Relaxed surfaces of Ca3Ag4Al7 (C2/m)

Miller indices refer to the conventional cell with roughly a = 16.1 Å, b = 4.5 Å, c = 9.7 Å, beta = 125.1°. A slab's termination, or an adsorbate's site, needn't be the most stable one. Unless it was free, the lattice is the bulk crystal's, which may come from another functional.

A (100) slab (8 Ag, 14 Al and 6 Ca atoms), relaxed in r2SCAN:
28
Lattice="4.4009 0 0 0 9.7042 0 0 0 26.714" pbc="T T F"
Ca 0 0.151 7.541
Al 0 6.449 7.833
Ag 0 3.827 8.095
Ag 2.2 7.792 8.339
Al 2.2 2.321 8.456
Ca 2.2 5.181 10.028
Al 2.2 0.108 10.123
Al 0 2.115 10.106
Al 0 7.966 10.118
Ag 2.2 2.433 11.559
Al 2.2 7.822 12.015
Ag 0 6.328 12.156
Al 0 3.617 12.474
Ca 0 0.295 12.672
Ca 2.2 5.295 14.042
Al 2.2 1.973 14.24
Ag 2.2 8.966 14.558
Al 0 7.472 14.699
Ag 0 3.157 15.155
Al 2.2 3.475 16.608
Al 0 5.482 16.591
Al 2.2 7.328 16.596
Ca 0 0.409 16.686
Al 0 3.269 18.259
Ag 0 7.502 18.375
Ag 2.2 1.763 18.619
Al 2.2 8.846 18.881
Ca 2.2 5.439 19.173

A (112) slab (16 Ag, 28 Al and 12 Ca atoms), relaxed in r2SCAN:
56
Lattice="8.3111 0 0 3.0479 12.7418 0 0 0 24.427" pbc="T T F"
Al 1.98 2.306 7.65
Ag 1.401 4.803 7.664
Ca 5.993 11.818 7.946
Ag 5.582 6.098 7.959
Al 8.108 6.828 7.976
Al 2.799 10.752 8.122
Ca 7.073 3.32 8.2
Ca 2.869 7.575 8.3
Al 8.622 9.79 8.291
Al 6.248 8.665 8.418
Al 9.087 12.536 8.573
Ag 0.314 0.503 8.731
Ag 4.338 1.783 8.726
Al 3.778 4.376 8.78
Al 9.165 5.457 10.137
Ag 4.416 9.521 10.14
Ag 8.629 8.039 10.382
Al 7.017 1.232 10.724
Al 6.968 10.163 10.698
Ca 1.846 2.419 10.767
Al 4.426 0.236 10.943
Al 4.883 12.026 10.938
Ca 5.962 6.651 10.971
Al 4.965 3.171 11.081
Ca 10.063 10.814 11.192
Ag 3.246 5.226 11.315
Ag 7.508 3.741 11.535
Al 2.761 7.826 11.529
Ag 0.24 0.111 12.892
Al 8.036 8.767 12.898
Ag 7.55 11.368 13.112
Ca 9.044 5.78 13.235
Al 2.783 0.681 13.346
Al 3.323 3.616 13.484
Al 5.913 4.568 13.489
Ca 4.834 9.943 13.456
Ca 5.902 1.433 13.66
Al 0.731 2.62 13.703
Al 3.828 6.431 13.729
Ag 2.167 8.555 14.045
Ag 6.38 7.072 14.287
Al 9.942 11.136 14.29
Al 7.019 12.218 15.647
Ag 3.41 2.069 15.701
Ag 7.435 3.349 15.696
Al 1.709 4.058 15.854
Al 4.548 7.929 16.009
Al 2.174 6.804 16.136
Ca 7.927 9.019 16.127
Ca 0.675 0.532 16.227
Al 7.997 5.842 16.305
Ca 4.803 4.776 16.481
Al 2.688 9.766 16.451
Ag 5.214 10.496 16.468
Al 5.768 1.546 16.777
Ag 9.396 11.791 16.763

A (001) slab (16 Ag, 28 Al and 12 Ca atoms), relaxed in r2SCAN:
56
Lattice="8.3111 0 0 2.3304 8.4877 0 0 0 30.9028" pbc="T T F"
Al 5.872 0.641 7.664
Al 2.347 8.48 8.226
Al 9.268 4.305 8.42
Ca 4.234 3.288 8.786
Ca 5.499 7.716 8.871
Al 7.33 2.427 9.046
Al 8.634 6.872 9.115
Ag 1.545 1.868 9.379
Ag 2.829 6.064 9.366
Ag 6.947 4.928 9.8
Ag 5.594 0.739 10.377
Al 4.696 5.534 11.211
Al 3.246 1.42 11.315
Ca 1.207 4.253 11.544
Ca 2.344 8.477 11.471
Al 6.244 2.971 11.588
Al 7.379 6.964 11.607
Ag 5.078 7.705 12.723
Ag 3.926 3.523 12.79
Ag 7.931 2.399 13.7
Ag 9.103 6.609 13.74
Al 2.175 1.674 13.841
Al 3.361 5.94 13.828
Ca 5.279 0.832 13.898
Ca 6.437 5.075 14.004
Al 2.421 8.477 14.746
Al 1.291 4.193 14.76
Al 5.014 7.768 15.421
Al 3.859 3.487 15.482
Al 7.583 7.062 16.143
Al 6.453 2.778 16.157
Ca 2.437 6.18 16.899
Ca 1.264 1.935 17.005
Al 4.368 1.093 17.062
Al 5.513 5.315 17.075
Ag 6.923 0.368 17.203
Ag 8.082 4.646 17.163
Ag 4.948 7.731 18.113
Ag 3.796 3.549 18.18
Al 1.495 4.291 19.296
Al 2.63 8.284 19.315
Ca 6.53 2.778 19.432
Ca 7.667 7.002 19.359
Al 3.297 1.347 19.588
Al 4.177 5.72 19.691
Ag 0.949 2.028 20.526
Ag 1.926 6.327 21.102
Ag 4.998 0.899 21.524
Ag 6.045 5.191 21.537
Al 8.551 4.383 21.787
Al 7.525 0.34 21.857
Ca 3.375 3.539 22.031
Ca 4.64 7.967 22.117
Al 7.917 6.95 22.483
Al 6.527 2.775 22.677
Al 0.671 2.127 23.239

A (20-1) slab (16 Ag, 28 Al and 12 Ca atoms), relaxed in r2SCAN:
56
Lattice="8.5935 0 0 -2.2538 8.5083 0 0 0 30.3436" pbc="T T F"
Al 2.922 0.773 7.877
Ag 0.345 0.08 8.247
Ag -0.476 4.443 8.47
Ca 4.49 3.404 8.815
Ca 3.333 7.772 8.823
Al 7.343 1.973 8.946
Al 6.175 6.171 8.987
Al 1.358 2.526 9.119
Al 0.143 6.988 9.151
Al 1.906 5.055 10.094
Al 3.265 0.873 10.531
Ag 5.81 1.544 11.024
Ag 4.44 5.722 10.972
Ca 0.146 0.035 11.306
Ca -1.047 4.293 11.374
Ag 1.837 2.797 11.716
Ag 0.748 6.998 11.715
Al 4.48 3.411 12.331
Al 3.376 7.769 12.349
Al 5.194 5.923 13.533
Al 6.327 1.681 13.6
Ca 3.182 0.84 13.71
Ca 2.093 5.108 13.665
Al -0.745 6.621 13.929
Al 0.392 2.387 13.959
Ag 7.071 4.159 14.416
Ag 5.951 8.394 14.376
Al 4.585 3.472 15.163
Al 3.465 7.765 15.181
Ag 0.979 7.079 15.927
Ag 2.099 2.844 15.968
Al 1.318 0.342 16.385
Al 0.2 4.616 16.414
Ca 7.121 1.889 16.634
Al 3.977 1.048 16.744
Ca 5.957 6.129 16.679
Al 2.855 5.314 16.81
Al 4.673 3.469 17.995
Al 3.57 7.826 18.012
Ag 7.301 4.239 18.628
Ag 6.212 8.441 18.627
Ca 1.564 2.695 19.037
Ca 0.503 6.944 18.97
Ag 4.493 1.185 19.319
Ag 3.609 5.515 19.372
Al 7.038 1.856 19.813
Al 6.143 6.183 20.249
Al 0.351 0.203 21.225
Al -0.687 4.249 21.193
Al 2.96 0.757 21.398
Al 1.874 5.066 21.356
Ca 4.716 3.465 21.521
Ca 3.56 7.833 21.528
Ag -0.068 6.794 21.874
Ag 1.365 2.65 22.096
Al 7.381 1.956 22.467

A (10-1) slab (12 Ag, 21 Al and 9 Ca atoms), relaxed in r2SCAN with the first 14 atoms held:
42
Lattice="4.4009 0 0 0 13.1265 0 0 0 28.3783" pbc="T T F"
Ag 2.2 10.953 12.359
Al 2.2 2.258 12.626
Al 0 6.505 13.094
Ag 2.2 4.886 13.261
Al 2.2 8.29 13.304
Al 0 11.218 13.82
Ag 0 1.496 13.863
Al 2.2 13.003 14.03
Al 0 4.123 14.497
Ag 0 8.555 14.765
Ca 2.2 2.386 16.02
Ca 2.2 6.381 15.986
Ca 2.2 10.376 15.953
Al 0 12.945 15.986
Al 0 9.295 8.036
Al 0 1.431 8.213
Ag 0 4.012 8.202
Ag 0 11.816 8.347
Al 2.2 0.015 8.354
Al 2.2 5.175 8.939
Al 0 6.669 8.915
Ag 2.2 8.084 8.907
Ag 2.2 2.396 9.51
Al 2.2 10.71 9.51
Ca 0 4.004 11.131
Ca 0 13.098 11.139
Al 2.2 6.607 11.22
Ca 0 9.094 11.213
Ag 0 4.215 17.176
Al 0 8.618 17.408
Al 2.2 12.929 17.966
Ag 0 11.247 18.132
Al 0 1.673 18.196
Al 2.2 4.397 18.658
Ag 2.2 8.023 18.702
Al 0 6.268 18.825
Al 2.2 10.602 19.444
Ag 2.2 1.847 19.664
Al 2.2 6.203 20.666
Ca 0 12.88 20.721
Ca 0 8.685 20.845
Ca 0 3.811 20.897

A (20-3) slab (32 Ag, 56 Al and 24 Ca atoms), relaxed in r2SCAN:
112
Lattice="4.4009 0 0 0 40.203 0 0 0 27.6851" pbc="T T F"
Ca 0 0.195 7.699
Al 2.2 8.116 7.652
Al 0 6.63 7.844
Al 2.2 27.098 7.949
Al 0 28.593 7.889
Ag 2.2 5.295 8.227
Ag 0 25.838 8.287
Ca 2.2 16.224 8.528
Ca 0 36.336 8.472
Al 2.2 2.662 8.57
Al 0 23.295 8.559
Ag 0 8.99 8.925
Al 0 13.827 9.002
Ca 2.2 11.252 9.25
Ag 2.2 29.367 9.223
Al 2.2 34.118 9.235
Ag 2.2 38.482 9.19
Ca 0 31.576 9.426
Al 0 4.567 9.59
Ag 0 18.186 9.63
Ag 2.2 22.246 9.617
Al 2.2 24.934 9.632
Ag 0 2.013 10.034
Al 0 20.883 9.988
Al 2.2 19.392 10.121
Al 2.2 0.567 10.482
Al 0 39.005 10.642
Ca 2.2 7.243 10.652
Al 2.2 14.098 10.846
Al 0 15.851 10.773
Al 2.2 36.268 10.838
Ca 0 27.548 10.864
Al 0 34.363 11.058
Al 0 9.935 11.372
Ag 0 12.574 11.383
Ag 2.2 32.773 11.506
Ca 0 23.658 11.671
Al 2.2 30.184 11.721
Ca 2.2 3.448 11.774
Ag 2.2 16.407 12.216
Al 2.2 21.213 12.193
Ag 0 5.51 12.267
Ag 0 36.732 12.255
Ag 2.2 25.708 12.353
Al 0 0.976 12.498
Ca 0 18.617 12.657
Ag 2.2 9.486 12.759
Al 2.2 12.156 12.781
Al 0 32.272 12.937
Ca 2.2 38.74 13.027
Ag 0 29.633 13.15
Al 0 7.92 13.342
Al 2.2 28.054 13.592
Al 2.2 6.057 13.667
Ca 0 14.671 13.839
Al 0 26.182 13.8
Ca 2.2 34.881 13.846
Al 2.2 23.37 13.885
Al 0 3.291 14.018
Al 0 21.498 14.093
Al 2.2 1.429 14.343
Ag 2.2 19.919 14.535
Ca 0 10.811 14.658
Al 2.2 17.28 14.748
Al 0 37.395 14.904
Ag 0 40.066 14.926
Ca 2.2 30.935 15.028
Al 2.2 8.373 15.187
Ag 0 23.844 15.332
Ag 2.2 3.838 15.418
Ag 2.2 12.82 15.43
Al 0 28.339 15.493
Ag 0 33.144 15.469
Ca 0 5.901 15.912
Al 0 19.368 15.964
Ca 2.2 25.893 16.014
Ag 0 16.779 16.179
Ag 2.2 36.978 16.302
Al 2.2 39.617 16.313
Al 2.2 15.189 16.627
Al 0 13.284 16.847
Ca 2.2 22.003 16.821
Al 0 35.454 16.839
Al 2.2 33.701 16.912
Ca 0 2.106 17.033
Al 2.2 10.546 17.043
Al 0 8.782 17.203
Al 0 30.16 17.564
Ag 2.2 7.336 17.651
Al 2.2 28.669 17.697
Al 2.2 4.781 18.095
Al 0 24.618 18.053
Ag 0 27.305 18.068
Ag 2.2 31.366 18.055
Ca 2.2 17.976 18.259
Al 0 15.434 18.45
Ca 0 38.3 18.435
Ag 0 11.07 18.495
Ag 0 20.185 18.462
Al 2.2 35.725 18.683
Ag 2.2 0.358 18.76
Al 0 6.687 19.115
Al 2.2 26.257 19.127
Ca 2.2 13.216 19.213
Ca 0 33.328 19.157
Ag 2.2 23.713 19.398
Ag 0 4.054 19.458
Al 0 22.454 19.736
Al 2.2 2.719 19.842
Al 2.2 20.959 19.796
Al 0 1.233 20.033
Ca 2.2 9.154 19.986
